Relaxed surfaces of CoCr2O4 (Fd-3m)

Miller indices refer to the conventional cell with roughly a = 8.3 Å. A slab's termination, or an adsorbate's site, needn't be the most stable one. Unless it was free, the lattice is the bulk crystal's, which may come from another functional.

A (310) slab (16 Co, 32 Cr and 64 O atoms, net moment 48 μB), relaxed in r2SCAN+rVV10 with the first 42 atoms held:
112
Lattice="8.2923 0 0 0 13.1114 0 0 0 24.2909" pbc="T T F"
O 4.053 1.908 10.359
O 0.093 8.463 10.359
Cr 2.073 1.967 10.477
Co 3.11 5.245 10.477
Cr 2.073 8.522 10.477
Co 1.037 11.8 10.477
O 0.093 2.026 10.595
O 4.053 8.582 10.595
Cr 0 3.933 11.133
O 6.313 4.052 11.073
Cr 4.146 10.489 11.133
O 6.126 10.607 11.073
O 1.98 3.815 11.192
O 2.167 10.371 11.192
O 8.199 5.841 11.67
O 4.24 12.397 11.67
Co 5.183 2.622 11.788
Cr 6.219 5.9 11.788
Co 7.256 9.178 11.788
Cr 6.219 12.456 11.788
O 4.24 5.959 11.906
O 8.199 12.515 11.906
Cr 0 1.311 12.444
O 1.98 1.429 12.385
Cr 4.146 7.867 12.444
O 2.167 7.985 12.385
O 6.313 1.193 12.503
O 6.126 7.749 12.503
O 0.093 3.219 12.981
O 4.053 9.774 12.981
Co 3.11 0 13.099
Cr 2.073 3.278 13.099
Co 1.037 6.556 13.099
Cr 2.073 9.834 13.099
O 4.053 3.337 13.217
O 0.093 9.893 13.217
O 6.126 5.363 13.696
O 6.313 11.918 13.696
O 2.167 5.126 13.814
Cr 4.146 5.245 13.755
O 1.98 11.682 13.814
Cr 0 11.8 13.755
O 2.295 5.414 7.181
O 1.851 11.97 7.181
O 5.934 5.111 7.289
O 6.504 11.667 7.289
Cr 4.252 5.523 7.425
Cr 8.186 12.079 7.425
O 0.154 0.731 7.782
O 3.992 7.287 7.782
Cr 2.079 0.617 7.914
Cr 2.067 7.173 7.914
O 4.003 0.74 8.005
O 0.143 7.295 8.005
Co 1.298 4.136 8.067
Co 2.848 10.692 8.067
O 2.193 2.515 8.542
O 1.954 9.071 8.542
Cr 4.221 2.556 8.568
O 6.076 2.7 8.569
Cr 8.218 9.112 8.568
O 6.362 9.256 8.569
O 4.221 4.518 9.047
O 8.217 11.074 9.047
Co 7.235 1.342 9.14
Cr 6.237 4.532 9.074
Co 5.204 7.897 9.14
Cr 6.202 11.088 9.074
O 8.206 4.639 9.268
O 4.232 11.194 9.268
O 2.164 0.129 9.764
Cr 8.26 6.552 9.793
O 1.982 6.684 9.764
Cr 4.179 13.108 9.793
O 6.303 6.422 9.881
O 6.136 12.977 9.881
O 8.2 0.603 14.283
O 4.239 7.158 14.283
Cr 6.216 0.646 14.37
Cr 6.223 7.202 14.37
O 4.238 0.741 14.525
Co 7.295 3.962 14.45
O 8.201 7.297 14.525
Co 5.143 10.518 14.45
O 2.174 2.754 15.026
O 1.972 9.309 15.026
O 6.165 2.5 15.147
Cr 4.16 2.645 15.138
O 6.273 9.056 15.147
Cr 8.279 9.201 15.138
Cr 1.998 4.644 15.662
O 4.014 4.57 15.653
O 0.132 11.126 15.653
Cr 2.148 11.199 15.662
Co 1.104 1.329 15.79
O 0.117 4.683 15.827
Co 3.042 7.885 15.79
O 4.029 11.239 15.827
Cr 4.1 0.004 16.294
O 6.082 0.032 16.263
Cr 0.046 6.56 16.294
O 6.357 6.588 16.263
O 1.937 6.404 16.385
O 2.209 12.96 16.385
Co 4.541 6.02 16.761
Co 7.898 12.576 16.761
Cr 6.34 1.792 16.914
O 4.378 1.863 16.911
Cr 6.099 8.348 16.914
O 8.061 8.418 16.911
O 8.117 1.325 17.239
O 4.322 7.881 17.239

A (310) slab (16 Co, 32 Cr and 64 O atoms, net moment 48 μB), relaxed in r2SCAN+rVV10 with the first 42 atoms held:
112
Lattice="8.2923 0 0 0 13.1114 0 0 0 24.2909" pbc="T T F"
O 4.053 1.908 10.359
O 0.093 8.463 10.359
Cr 2.073 1.967 10.477
Co 3.11 5.245 10.477
Cr 2.073 8.522 10.477
Co 1.037 11.8 10.477
O 0.093 2.026 10.595
O 4.053 8.582 10.595
Cr 0 3.933 11.133
O 6.313 4.052 11.073
Cr 4.146 10.489 11.133
O 6.126 10.607 11.073
O 1.98 3.815 11.192
O 2.167 10.371 11.192
O 8.199 5.841 11.67
O 4.24 12.397 11.67
Co 5.183 2.622 11.788
Cr 6.219 5.9 11.788
Co 7.256 9.178 11.788
Cr 6.219 12.456 11.788
O 4.24 5.959 11.906
O 8.199 12.515 11.906
Cr 0 1.311 12.444
O 1.98 1.429 12.385
Cr 4.146 7.867 12.444
O 2.167 7.985 12.385
O 6.313 1.193 12.503
O 6.126 7.749 12.503
O 0.093 3.219 12.981
O 4.053 9.774 12.981
Co 3.11 0 13.099
Cr 2.073 3.278 13.099
Co 1.037 6.556 13.099
Cr 2.073 9.834 13.099
O 4.053 3.337 13.217
O 0.093 9.893 13.217
O 6.126 5.363 13.696
O 6.313 11.918 13.696
O 2.167 5.126 13.814
Cr 4.146 5.245 13.755
O 1.98 11.682 13.814
Cr 0 11.8 13.755
O 2.327 5.421 7.174
O 1.819 11.977 7.174
O 5.948 5.112 7.29
O 6.491 11.668 7.29
Cr 4.273 5.546 7.423
Cr 8.166 12.101 7.423
O 0.137 0.749 7.781
O 4.009 7.304 7.781
Cr 2.061 0.632 7.915
Cr 2.085 7.188 7.915
O 3.987 0.747 8.002
O 0.159 7.303 8.002
Co 1.35 4.178 8.115
Co 2.796 10.734 8.115
O 2.173 2.519 8.551
Cr 4.214 2.563 8.566
O 6.064 2.7 8.571
O 1.974 9.075 8.551
Cr 8.224 9.119 8.566
O 6.374 9.255 8.571
O 4.229 4.527 9.044
O 8.21 11.083 9.044
Co 7.227 1.348 9.146
Cr 6.239 4.529 9.075
Co 5.211 7.904 9.146
Cr 6.199 11.085 9.075
O 8.207 4.626 9.271
O 4.231 11.182 9.271
O 2.159 0.134 9.762
Cr 8.264 6.552 9.788
O 1.987 6.689 9.762
Cr 4.174 13.108 9.788
O 6.309 6.421 9.879
O 6.13 12.977 9.879
O 8.2 0.603 14.281
O 4.238 7.158 14.281
Cr 6.216 0.646 14.371
Cr 6.222 7.202 14.371
O 4.238 0.741 14.525
Co 7.295 3.962 14.45
O 8.201 7.296 14.525
Co 5.143 10.518 14.45
O 2.173 2.754 15.024
O 1.973 9.31 15.024
O 6.164 2.501 15.147
Cr 4.159 2.645 15.138
O 6.274 9.056 15.147
Cr 8.28 9.201 15.138
Cr 1.997 4.643 15.662
O 4.014 4.571 15.653
O 0.132 11.126 15.653
Cr 2.149 11.199 15.662
Co 1.104 1.327 15.79
O 0.116 4.683 15.827
Co 3.042 7.883 15.79
O 4.03 11.239 15.827
Cr 4.101 0.004 16.295
O 6.084 0.034 16.263
Cr 0.045 6.56 16.295
O 6.355 6.589 16.263
O 1.937 6.403 16.386
O 2.21 12.959 16.386
Co 4.531 6.028 16.759
Co 7.907 12.584 16.759
Cr 6.339 1.792 16.914
O 4.376 1.862 16.911
Cr 6.1 8.348 16.914
O 8.062 8.418 16.911
O 8.117 1.332 17.24
O 4.321 7.888 17.24

A (310) slab (16 Co, 32 Cr and 64 O atoms, net moment 48 μB), relaxed in r2SCAN+rVV10:
112
Lattice="8.2923 0 0 0 13.1114 0 0 0 24.8873" pbc="T T F"
O 2.49 2.438 7.23
O 5.977 2.689 7.15
Cr 4.12 2.898 7.489
O 8.099 11.183 7.748
O 4.29 4.627 7.82
Cr 6.262 4.478 7.903
Co 7.054 1.445 8.05
O 8.16 4.616 7.982
O 4.328 11.231 8.028
Cr 6.381 11.173 8.027
Co 5.245 7.742 8.394
O 6.397 6.347 8.457
O 1.951 6.711 8.511
O 2.221 0.054 8.577
Cr 0.077 6.494 8.575
Cr 4.074 13.009 8.589
O 6.107 13.008 8.585
Co 0.996 11.786 9.044
Cr 2.088 1.888 9.052
O 4.097 1.903 9.081
Co 3.076 5.336 9.141
O 0.096 8.344 9.091
O 0.119 1.998 9.243
Cr 1.966 8.477 9.23
O 3.96 8.636 9.291
O 2.009 3.799 9.832
Cr 0.043 3.911 9.782
O 6.317 4.028 9.755
Cr 4.103 10.51 9.807
O 6.105 10.619 9.841
O 2.118 10.374 9.877
O 8.193 5.809 10.358
Co 7.256 9.129 10.391
O 4.249 12.42 10.402
Co 5.196 2.605 10.536
Cr 6.209 5.891 10.475
Cr 6.219 12.47 10.532
O 4.234 5.966 10.606
O 8.19 12.511 10.597
O 1.988 1.429 11.041
Cr 0.023 1.298 11.122
O 2.142 7.996 11.085
O 6.332 1.202 11.227
O 6.107 7.734 11.199
Cr 4.124 7.88 11.162
O 0.113 3.209 11.651
Cr 2.095 3.267 11.731
O 4.021 9.782 11.686
Co 3.098 0.026 11.812
Co 1.019 6.552 11.799
Cr 2.047 9.854 11.78
O 4.071 3.339 11.915
O 0.065 9.887 11.896
O 6.123 5.351 12.36
Cr 8.286 11.792 12.434
O 6.31 11.927 12.415
O 2.164 5.118 12.472
Cr 4.139 5.252 12.453
O 1.977 11.693 12.527
O 8.218 0.594 12.972
O 4.211 7.157 12.991
Co 7.244 3.907 13.076
Cr 6.194 7.19 13.107
Co 5.165 10.493 13.088
O 4.26 0.725 13.236
Cr 6.242 0.667 13.156
O 8.167 7.263 13.201
O 2.186 2.731 13.66
Cr 8.27 9.165 13.725
O 1.961 9.311 13.688
O 6.134 2.504 13.846
Cr 4.169 2.635 13.765
O 6.288 9.049 13.802
O 4.044 4.534 14.29
O 0.088 11.079 14.281
Co 1.05 1.329 14.352
Cr 2.073 4.575 14.355
Cr 2.063 11.154 14.412
O 0.103 4.625 14.485
Co 3.11 7.915 14.496
O 4.047 11.236 14.529
O 1.958 6.425 15.046
O 6.264 6.671 15.01
Cr 4.189 0.022 15.106
O 6.156 0.134 15.055
Cr 8.25 6.535 15.081
O 2.17 13.017 15.133
O 4.265 1.935 15.644
O 8.106 8.409 15.596
Cr 6.112 8.568 15.657
Co 7.222 11.709 15.746
Cr 6.234 2.046 15.836
O 8.243 2.031 15.806
Co 5.142 5.258 15.843
O 4.242 8.7 15.797
O 6.367 3.88 16.311
O 1.961 4.037 16.302
Cr 8.22 4.036 16.299
Cr 4.223 10.551 16.313
O 6.097 10.333 16.377
O 2.251 10.698 16.43
Co 1.099 9.303 16.493
Co 2.908 2.489 16.838
O 0.182 5.814 16.859
Cr 2.235 5.872 16.86
O 4.014 12.428 16.906
Cr 2.115 12.567 16.984
O 3.953 5.862 17.14
O 0.144 12.417 17.067
Cr 8.267 1.035 17.398
O 1.831 1.244 17.737
O 6.636 1.495 17.657

A (310) slab (24 Co, 48 Cr and 96 O atoms, net moment 72 μB), relaxed in r2SCAN+rVV10 with the first 70 atoms held:
168
Lattice="8.2923 0 0 0 13.1114 0 0 0 29.5354" pbc="T T F"
O 8.199 5.841 11.67
O 4.24 12.397 11.67
Co 5.183 2.622 11.788
Cr 6.219 5.9 11.788
Co 7.256 9.178 11.788
Cr 6.219 12.456 11.788
O 4.24 5.959 11.906
O 8.199 12.515 11.906
Cr 0 1.311 12.444
O 1.98 1.429 12.385
Cr 4.146 7.867 12.444
O 2.167 7.985 12.385
O 6.313 1.193 12.503
O 6.126 7.749 12.503
O 0.093 3.219 12.981
O 4.053 9.774 12.981
Co 3.11 0 13.099
Cr 2.073 3.278 13.099
Co 1.037 6.556 13.099
Cr 2.073 9.834 13.099
O 4.053 3.337 13.217
O 0.093 9.893 13.217
O 6.126 5.363 13.696
O 6.313 11.918 13.696
O 2.167 5.126 13.814
Cr 4.146 5.245 13.755
O 1.98 11.682 13.814
Cr 0 11.8 13.755
O 8.199 0.596 14.292
O 4.24 7.152 14.292
Cr 6.219 0.656 14.41
Co 7.256 3.933 14.41
Cr 6.219 7.211 14.41
Co 5.183 10.489 14.41
O 4.24 0.715 14.529
O 8.199 7.27 14.529
O 2.167 2.741 15.007
O 1.98 9.296 15.007
O 6.126 2.504 15.125
Cr 4.146 2.622 15.066
O 6.313 9.06 15.125
Cr 0 9.178 15.066
O 4.053 4.53 15.603
O 0.093 11.086 15.603
Co 1.037 1.311 15.722
Cr 2.073 4.589 15.722
Co 3.11 7.867 15.722
Cr 2.073 11.145 15.722
O 0.093 4.648 15.84
O 4.053 11.204 15.84
O 6.126 0.118 16.318
O 6.313 6.674 16.318
Cr 4.146 0 16.377
O 1.98 6.437 16.436
Cr 0 6.556 16.377
O 2.167 12.993 16.436
O 4.24 1.908 16.914
O 8.199 8.463 16.914
Cr 6.219 1.967 17.033
Co 5.183 5.245 17.033
Cr 6.219 8.522 17.033
Co 7.256 11.8 17.033
O 8.199 2.026 17.151
O 4.24 8.582 17.151
O 1.98 4.052 17.629
O 2.167 10.607 17.629
O 6.313 3.815 17.747
Cr 0 3.933 17.688
O 6.126 10.371 17.747
Cr 4.146 10.489 17.688
O 2.334 5.42 7.18
O 1.813 11.976 7.18
O 5.942 5.107 7.294
O 6.496 11.662 7.294
Cr 4.27 5.547 7.435
Cr 8.168 12.103 7.435
O 0.127 0.748 7.792
O 4.019 7.304 7.792
Cr 2.053 0.632 7.928
Cr 2.093 7.187 7.928
O 3.976 0.749 8.016
O 0.171 7.304 8.016
Co 1.344 4.18 8.117
Co 2.802 10.735 8.117
O 2.163 2.521 8.556
Cr 4.204 2.561 8.587
O 6.055 2.696 8.59
O 1.983 9.077 8.556
Cr 8.234 9.116 8.587
O 6.384 9.252 8.59
O 4.229 4.527 9.053
Cr 6.238 4.53 9.08
Cr 6.2 11.086 9.08
O 8.209 11.083 9.053
Co 7.222 1.348 9.16
Co 5.217 7.904 9.16
O 8.203 4.625 9.277
O 4.235 11.181 9.277
O 2.144 0.133 9.772
Cr 8.278 6.551 9.801
O 2.002 6.689 9.772
Cr 4.161 13.106 9.801
O 6.316 6.42 9.879
O 6.122 12.976 9.879
O 4.023 1.904 10.385
O 0.123 8.46 10.385
Cr 2.053 1.977 10.487
Co 3.121 5.235 10.494
Cr 2.093 8.533 10.487
Co 1.025 11.79 10.494
O 0.089 2.028 10.612
O 4.057 8.584 10.612
Cr 8.274 3.935 11.142
O 6.313 4.053 11.085
Cr 4.165 10.49 11.142
O 6.125 10.608 11.085
O 1.975 3.821 11.195
O 2.171 10.377 11.195
O 0.097 5.842 18.229
O 4.049 12.398 18.229
Co 3.11 2.631 18.333
Co 1.036 9.186 18.333
Cr 2.083 5.885 18.353
Cr 2.063 12.44 18.353
O 4.064 5.96 18.494
O 0.082 12.515 18.494
O 6.31 1.421 18.934
O 6.129 7.977 18.934
Cr 8.288 1.313 19.001
Cr 4.15 7.869 19.001
O 1.981 1.188 19.054
O 2.165 7.744 19.054
O 8.199 3.228 19.522
O 4.24 9.784 19.522
Cr 6.215 3.266 19.619
Cr 6.224 9.822 19.619
Co 5.141 0.021 19.702
Co 7.297 6.577 19.702
O 4.238 3.361 19.771
O 8.201 9.916 19.771
O 2.175 5.371 20.276
O 1.971 11.926 20.276
O 6.167 5.117 20.399
Cr 4.162 5.266 20.396
O 6.272 11.673 20.399
Cr 8.277 11.821 20.396
O 0.132 0.639 20.902
Cr 2.148 0.709 20.904
O 4.014 7.194 20.902
Cr 1.998 7.265 20.904
Co 1.1 3.943 21.039
Co 3.046 10.498 21.039
O 4.03 0.745 21.073
O 0.117 7.301 21.073
Cr 4.101 2.621 21.54
O 6.085 2.649 21.505
Cr 0.045 9.176 21.54
O 6.353 9.205 21.505
O 2.213 2.467 21.629
O 1.933 9.022 21.629
Co 7.908 2.091 22.015
Co 4.53 8.647 22.015
Cr 6.34 4.404 22.169
O 4.377 4.474 22.165
Cr 6.099 10.96 22.169
O 8.061 11.03 22.165
O 8.119 3.95 22.492
O 4.32 10.505 22.492

A (310) slab (24 Co, 48 Cr and 96 O atoms, net moment 72 μB), relaxed in r2SCAN+rVV10 with the first 62 atoms held:
168
Lattice="8.2923 0 0 0 13.1114 0 0 0 30.1319" pbc="T T F"
Cr 4.146 5.245 12.444
O 6.126 5.363 12.385
Cr 0 11.8 12.444
O 6.313 11.918 12.385
O 2.167 5.126 12.503
O 1.98 11.682 12.503
O 8.199 0.596 12.981
O 4.24 7.152 12.981
Cr 6.219 0.656 13.099
Co 7.256 3.933 13.099
Cr 6.219 7.211 13.099
Co 5.183 10.489 13.099
O 4.24 0.715 13.217
O 8.199 7.27 13.217
O 2.167 2.741 13.696
O 1.98 9.296 13.696
O 6.126 2.504 13.814
Cr 4.146 2.622 13.755
O 6.313 9.06 13.814
Cr 0 9.178 13.755
O 4.053 4.53 14.292
O 0.093 11.086 14.292
Co 1.037 1.311 14.41
Cr 2.073 4.589 14.41
Co 3.11 7.867 14.41
Cr 2.073 11.145 14.41
O 0.093 4.648 14.529
O 4.053 11.204 14.529
O 6.126 0.118 15.007
O 6.313 6.674 15.007
Cr 4.146 0 15.066
O 1.98 6.437 15.125
Cr 0 6.556 15.066
O 2.167 12.993 15.125
O 4.24 1.908 15.603
O 8.199 8.463 15.603
Cr 6.219 1.967 15.722
Co 5.183 5.245 15.722
Cr 6.219 8.522 15.722
Co 7.256 11.8 15.722
O 8.199 2.026 15.84
O 4.24 8.582 15.84
O 1.98 4.052 16.318
O 2.167 10.607 16.318
O 6.313 3.815 16.436
Cr 0 3.933 16.377
O 6.126 10.371 16.436
Cr 4.146 10.489 16.377
O 0.093 5.841 16.914
O 4.053 12.397 16.914
Co 3.11 2.622 17.033
Cr 2.073 5.9 17.033
Co 1.037 9.178 17.033
Cr 2.073 12.456 17.033
O 4.053 5.959 17.151
O 0.093 12.515 17.151
O 6.313 1.429 17.629
O 6.126 7.985 17.629
O 1.98 1.193 17.747
Cr 0 1.311 17.688
O 2.167 7.749 17.747
Cr 4.146 7.867 17.688
O 5.928 2.688 7.138
O 2.474 2.442 7.236
Cr 4.095 2.927 7.497
O 4.28 4.652 7.826
O 8.115 11.146 7.754
Cr 6.254 4.479 7.909
O 8.151 4.607 7.986
O 4.34 11.232 8.018
Cr 6.397 11.169 8.014
Co 7.023 1.495 8.08
Co 5.248 7.737 8.386
O 6.398 6.341 8.47
O 1.95 6.709 8.51
O 2.233 0.051 8.588
Cr 0.079 6.49 8.581
Cr 4.086 13.011 8.571
O 6.132 13.01 8.562
Co 1.005 11.782 9.045
Cr 2.089 1.884 9.067
O 4.093 1.91 9.076
O 0.1 8.337 9.101
Co 3.066 5.336 9.158
Cr 1.971 8.475 9.229
O 0.122 1.986 9.257
O 3.966 8.634 9.285
Cr 0.039 3.906 9.789
O 6.312 4.03 9.763
Cr 4.113 10.51 9.8
O 6.116 10.614 9.826
O 2.002 3.8 9.851
O 2.127 10.368 9.877
O 8.199 5.803 10.366
Co 7.274 9.14 10.404
O 4.264 12.422 10.384
Co 5.184 2.608 10.534
Cr 6.218 5.888 10.484
Cr 6.236 12.462 10.508
O 4.243 5.962 10.61
O 8.202 12.511 10.6
Cr 0.027 1.298 11.132
O 1.987 1.437 11.055
O 2.156 7.988 11.083
O 6.331 1.201 11.195
O 6.123 7.735 11.197
Cr 4.138 7.883 11.151
O 0.102 3.212 11.663
O 4.035 9.778 11.681
Co 3.087 0.009 11.788
Cr 2.079 3.273 11.76
Co 1.033 6.548 11.8
Cr 2.056 9.85 11.781
O 4.057 3.341 11.912
O 0.077 9.889 11.905
O 8.204 3.214 18.22
O 4.223 9.778 18.226
Co 5.179 0.007 18.332
Co 7.233 6.547 18.344
Cr 6.225 3.283 18.372
Cr 6.202 9.817 18.351
O 4.248 3.344 18.469
O 8.181 9.889 18.451
O 2.185 5.354 18.936
O 1.977 11.932 18.935
Cr 4.173 5.258 19
O 6.302 11.679 19.049
Cr 8.284 11.784 18.981
O 6.133 5.119 19.077
O 0.097 0.593 19.522
O 4.056 7.156 19.532
Cr 2.071 0.667 19.648
Co 1.038 3.948 19.598
Cr 2.09 7.205 19.624
O 0.118 7.245 19.748
Co 3.128 10.527 19.728
O 4.053 0.753 19.766
Cr 4.185 2.65 20.343
O 6.148 2.756 20.281
O 1.97 9.053 20.306
Cr 8.259 9.157 20.332
O 6.274 9.299 20.255
O 2.165 2.526 20.369
O 8.112 11.033 20.847
O 4.268 4.57 20.875
Cr 6.117 11.192 20.903
Co 7.212 1.22 20.973
O 4.246 11.33 21.031
O 8.239 4.645 21.056
Cr 6.235 4.671 21.065
Co 5.152 7.885 21.087
O 6.379 6.504 21.544
Cr 4.225 0.066 21.55
O 1.986 6.657 21.569
Cr 8.232 6.656 21.561
O 6.097 12.958 21.622
O 2.252 0.215 21.662
Co 1.101 11.93 21.746
O 4.005 1.948 22.146
Co 2.877 5.06 22.052
O 0.194 8.435 22.114
Cr 2.251 8.498 22.118
Cr 2.107 2.077 22.223
O 0.133 1.904 22.306
O 3.969 8.521 22.378
Cr 8.242 3.629 22.635
O 6.62 4.114 22.896
O 1.782 3.867 22.994
